Relaxed crystal structures

Sc2Ti3O9 (C2/m), relaxed in r2SCAN+rVV10:
{"group": "C2/m", "cell": {"a": 15.595, "b": 5.557, "c": 9.187, "beta": 125.99}, "sites": [["Sc", "2a", 0, 0, 0], ["Sc", "2d", 0, 0.5, 0.5], ["Sc", "4i", 0.1361, 0, 0.4488], ["Ti", "4i", 0.1008, 0, 0.7482], ["Ti", "4i", 0.2373, 0, 0.2507], ["Ti", "4i", 0.4227, 0, 0.7529], ["O", "2b", 0, 0.5, 0], ["O", "2c", 0, 0, 0.5], ["O", "4i", 0.1375, 0, 0.9816], ["O", "4i", 0.2884, 0, 0.5066], ["O", "8j", 0.0081, 0.2724, 0.3148], ["O", "8j", 0.1693, 0.244, 0.6975], ["O", "8j", 0.127, 0.2034, 0.2268]]}

La2Zr3O9 (C2/m), relaxed in r2SCAN+rVV10:
{"group": "C2/m", "cell": {"a": 17.259, "b": 5.803, "c": 10.138, "beta": 125.72}, "sites": [["La", "2a", 0, 0, 0], ["La", "2d", 0, 0.5, 0.5], ["La", "4i", 0.1592, 0, 0.4846], ["Zr", "4i", 0.0916, 0, 0.7507], ["Zr", "4i", 0.2424, 0, 0.2376], ["Zr", "4i", 0.4205, 0, 0.7535], ["O", "2b", 0, 0.5, 0], ["O", "2c", 0, 0, 0.5], ["O", "4i", 0.142, 0, 0.9905], ["O", "4i", 0.3077, 0, 0.4987], ["O", "8j", 0.0113, 0.2515, 0.2971], ["O", "8j", 0.158, 0.2493, 0.7012], ["O", "8j", 0.1491, 0.2205, 0.244]]}

La2Hf3O9 (C2/m), relaxed in r2SCAN+rVV10:
{"group": "C2/m", "cell": {"a": 17.171, "b": 5.758, "c": 10.061, "beta": 125.63}, "sites": [["La", "2a", 0, 0, 0], ["La", "2d", 0, 0.5, 0.5], ["La", "4i", 0.1613, 0, 0.4883], ["Hf", "4i", 0.0909, 0, 0.7516], ["Hf", "4i", 0.2432, 0, 0.2371], ["Hf", "4i", 0.42, 0, 0.7534], ["O", "2b", 0, 0.5, 0], ["O", "2c", 0, 0, 0.5], ["O", "4i", 0.1434, 0, 0.9916], ["O", "4i", 0.3108, 0, 0.4982], ["O", "8j", 0.0113, 0.2497, 0.2931], ["O", "8j", 0.158, 0.2496, 0.7053], ["O", "8j", 0.1527, 0.2243, 0.2472]]}

Sc2Zr3O9 (C2/m), relaxed in r2SCAN+rVV10:
{"group": "C2/m", "cell": {"a": 16.263, "b": 6.014, "c": 9.606, "beta": 126.45}, "sites": [["Sc", "2a", 0, 0, 0], ["Sc", "2d", 0, 0.5, 0.5], ["Sc", "4i", 0.1285, 0, 0.4405], ["Zr", "4i", 0.106, 0, 0.7489], ["Zr", "4i", 0.2327, 0, 0.258], ["Zr", "4i", 0.426, 0, 0.7482], ["O", "2b", 0, 0.5, 0], ["O", "2c", 0, 0, 0.5], ["O", "4i", 0.1277, 0, 0.9835], ["O", "4i", 0.2758, 0, 0.5137], ["O", "8j", 0.0041, 0.2819, 0.3275], ["O", "8j", 0.1736, 0.2363, 0.687], ["O", "8j", 0.1135, 0.189, 0.2279]]}
